Relaxed surfaces of YFe3 (P63/mmc)

Miller indices refer to the conventional cell with roughly a = 5.2 Å, c = 16.0 Å. A slab's termination, or an adsorbate's site, needn't be the most stable one. Unless it was free, the lattice is the bulk crystal's, which may come from another functional.

A (10-10) slab (36 Fe and 12 Y atoms, net moment 86.2 μB), relaxed in r2SCAN:
48
Lattice="5.1873 0 0 0 16.2565 0 0 0 22.7872" pbc="T T F"
Y 0 8.525 7.499
Y 0 15.86 7.499
Fe 0 4.064 7.773
Fe 2.594 10.235 7.794
Y 0 12.192 7.785
Fe 2.594 14.15 7.794
Fe 1.288 2.109 8.539
Fe 3.9 2.109 8.539
Fe 1.288 6.019 8.539
Fe 3.9 6.019 8.539
Fe 2.594 0.017 9.142
Fe 2.594 4.064 9.096
Fe 2.594 8.111 9.142
Fe 2.594 12.192 9.247
Fe 1.257 10.176 9.789
Fe 3.931 10.176 9.789
Fe 1.257 14.209 9.789
Fe 3.931 14.209 9.789
Fe 0 12.192 10.639
Y 0 0.6 10.659
Fe 2.594 2.088 10.661
Y 0 4.064 10.662
Fe 2.594 6.04 10.661
Y 0 7.528 10.659
Fe 2.594 4.064 12.148
Y 2.594 8.728 12.128
Fe 0 10.216 12.126
Y 2.594 12.192 12.126
Fe 0 14.168 12.126
Y 2.594 15.657 12.128
Fe 1.337 2.047 12.998
Fe 3.85 2.047 12.998
Fe 1.337 6.081 12.998
Fe 3.85 6.081 12.998
Fe 0 4.064 13.541
Fe 0 8.146 13.646
Fe 0 16.239 13.646
Fe 0 12.192 13.691
Fe 1.306 10.238 14.248
Fe 3.881 10.238 14.248
Fe 1.306 14.147 14.248
Fe 3.881 14.147 14.248
Fe 0 2.107 14.993
Y 2.594 4.064 15.003
Fe 0 6.022 14.993
Fe 2.594 12.192 15.014
Y 2.594 0.396 15.288
Y 2.594 7.732 15.288

A (10-10) slab with O added as an adsorbate (72 Fe, 1 O and 24 Y atoms, net moment 173.4 μB), relaxed in r2SCAN with the first 48 atoms held:
97
Lattice="10.3746 0 0 0 16.2565 0 0 0 22.7872" pbc="T T F"
Y 0 8.525 6.249
Y 5.187 8.525 6.249
Y 0 15.86 6.249
Y 5.187 15.86 6.249
Fe 0 4.064 6.523
Fe 5.187 4.064 6.523
Fe 2.594 10.235 6.544
Fe 7.781 10.235 6.544
Y 0 12.192 6.535
Y 5.187 12.192 6.535
Fe 2.594 14.15 6.544
Fe 7.781 14.15 6.544
Fe 1.288 2.109 7.289
Fe 3.9 2.109 7.289
Fe 6.475 2.109 7.289
Fe 9.087 2.109 7.289
Fe 1.288 6.019 7.289
Fe 3.9 6.019 7.289
Fe 6.475 6.019 7.289
Fe 9.087 6.019 7.289
Fe 2.594 4.064 7.846
Fe 7.781 4.064 7.846
Fe 2.594 0.017 7.892
Fe 7.781 0.017 7.892
Fe 2.594 8.111 7.892
Fe 7.781 8.111 7.892
Fe 2.594 12.192 7.997
Fe 7.781 12.192 7.997
Fe 1.257 10.176 8.539
Fe 3.931 10.176 8.539
Fe 6.444 10.176 8.539
Fe 9.118 10.176 8.539
Fe 1.257 14.209 8.539
Fe 3.931 14.209 8.539
Fe 6.444 14.209 8.539
Fe 9.118 14.209 8.539
Y 0 0.6 9.409
Y 5.187 0.6 9.409
Fe 2.594 2.088 9.411
Fe 7.781 2.088 9.411
Y 0 4.064 9.412
Y 5.187 4.064 9.412
Fe 2.594 6.04 9.411
Fe 7.781 6.04 9.411
Y 0 7.528 9.409
Y 5.187 7.528 9.409
Fe 0 12.192 9.389
Fe 5.187 12.192 9.389
Fe 2.589 4.059 10.914
Fe 7.782 4.053 10.889
Y 2.596 8.71 10.916
Y 7.785 8.726 10.877
Fe 0.003 10.212 10.878
Fe 5.184 10.216 10.875
Y 2.596 12.181 10.873
Y 7.782 12.19 10.874
Fe -0.001 14.167 10.874
Fe 5.186 14.171 10.874
Y 2.594 15.653 10.881
Y 7.779 15.655 10.879
Fe 1.308 6.069 11.657
Fe 6.538 6.074 11.708
Fe 1.343 2.047 11.765
Fe 3.847 2.05 11.761
Fe 6.517 2.048 11.751
Fe 9.033 2.036 11.753
Fe 3.855 6.065 11.76
Fe 9.036 6.071 11.768
Fe 5.182 4.064 12.308
Fe 10.367 4.056 12.264
Fe 5.206 8.138 12.384
Fe 10.365 8.133 12.394
Fe 0.005 12.187 12.432
Fe 5.196 12.194 12.428
Fe 5.183 16.245 12.399
Fe 10.373 16.233 12.395
Fe 1.296 10.225 13.027
Fe 3.89 10.249 13.001
Fe 6.489 10.229 13
Fe 9.065 10.246 12.992
Fe 1.302 14.141 12.996
Fe 3.885 14.144 12.998
Fe 9.069 14.139 12.996
Fe 6.488 14.152 13.001
Fe 10.363 2.108 13.738
Y 7.802 4.058 13.744
Fe 5.272 6.025 13.724
Fe 5.194 2.108 13.754
Fe 0.091 5.998 13.765
Fe 2.589 12.185 13.762
Fe 7.764 12.193 13.767
Y 2.537 4.153 13.881
Y 2.59 0.4 14.037
Y 7.782 0.394 14.04
Y 7.822 7.724 14.024
Y 2.655 7.632 14.16
O 1.649 5.891 14.846

A (10-10) slab (72 Fe and 24 Y atoms, net moment 173.3 μB), relaxed in r2SCAN with the first 48 atoms held:
96
Lattice="10.3746 0 0 0 16.2565 0 0 0 22.7872" pbc="T T F"
Y 0 8.525 6.249
Y 5.187 8.525 6.249
Y 0 15.86 6.249
Y 5.187 15.86 6.249
Fe 0 4.064 6.523
Fe 5.187 4.064 6.523
Fe 2.594 10.235 6.544
Fe 7.781 10.235 6.544
Y 0 12.192 6.535
Y 5.187 12.192 6.535
Fe 2.594 14.15 6.544
Fe 7.781 14.15 6.544
Fe 1.288 2.109 7.289
Fe 3.9 2.109 7.289
Fe 6.475 2.109 7.289
Fe 9.087 2.109 7.289
Fe 1.288 6.019 7.289
Fe 3.9 6.019 7.289
Fe 6.475 6.019 7.289
Fe 9.087 6.019 7.289
Fe 2.594 4.064 7.846
Fe 7.781 4.064 7.846
Fe 2.594 0.017 7.892
Fe 7.781 0.017 7.892
Fe 2.594 8.111 7.892
Fe 7.781 8.111 7.892
Fe 2.594 12.192 7.997
Fe 7.781 12.192 7.997
Fe 1.257 10.176 8.539
Fe 3.931 10.176 8.539
Fe 6.444 10.176 8.539
Fe 9.118 10.176 8.539
Fe 1.257 14.209 8.539
Fe 3.931 14.209 8.539
Fe 6.444 14.209 8.539
Fe 9.118 14.209 8.539
Y 0 0.6 9.409
Y 5.187 0.6 9.409
Fe 2.594 2.088 9.411
Fe 7.781 2.088 9.411
Y 0 4.064 9.412
Y 5.187 4.064 9.412
Fe 2.594 6.04 9.411
Fe 7.781 6.04 9.411
Y 0 7.528 9.409
Y 5.187 7.528 9.409
Fe 0 12.192 9.389
Fe 5.187 12.192 9.389
Fe 2.594 4.065 10.895
Fe 7.783 4.063 10.895
Y 2.594 8.728 10.879
Y 7.781 8.73 10.877
Fe -0.001 10.217 10.875
Fe 5.187 10.216 10.876
Y 2.594 12.19 10.876
Y 7.781 12.194 10.876
Fe -0.001 14.168 10.876
Fe 5.187 14.168 10.877
Y 2.593 15.654 10.879
Y 7.781 15.656 10.88
Fe 1.338 2.046 11.748
Fe 3.847 2.047 11.749
Fe 6.524 2.046 11.748
Fe 9.038 2.046 11.749
Fe 1.336 6.083 11.745
Fe 3.851 6.08 11.743
Fe 6.524 6.082 11.749
Fe 9.031 6.082 11.749
Fe 0.001 4.065 12.287
Fe 5.188 4.063 12.288
Fe 5.187 8.145 12.394
Fe 10.373 8.146 12.394
Fe 0 12.191 12.438
Fe 5.188 12.192 12.44
Fe 0 16.239 12.394
Fe 5.186 16.24 12.395
Fe 1.301 10.236 13.002
Fe 3.886 10.235 13
Fe 6.494 10.238 13
Fe 9.066 10.24 12.998
Fe 1.304 14.144 12.999
Fe 3.882 14.146 13.001
Fe 6.49 14.149 13.001
Fe 9.069 14.145 13
Fe -0.001 2.111 13.74
Fe 5.188 2.106 13.743
Y 7.781 4.061 13.746
Fe 0.006 6.018 13.738
Fe 5.177 6.021 13.741
Y 2.593 4.074 13.75
Fe 2.592 12.189 13.767
Fe 7.774 12.194 13.768
Y 2.591 0.401 14.034
Y 7.784 0.401 14.038
Y 2.593 7.721 14.039
Y 7.782 7.733 14.033
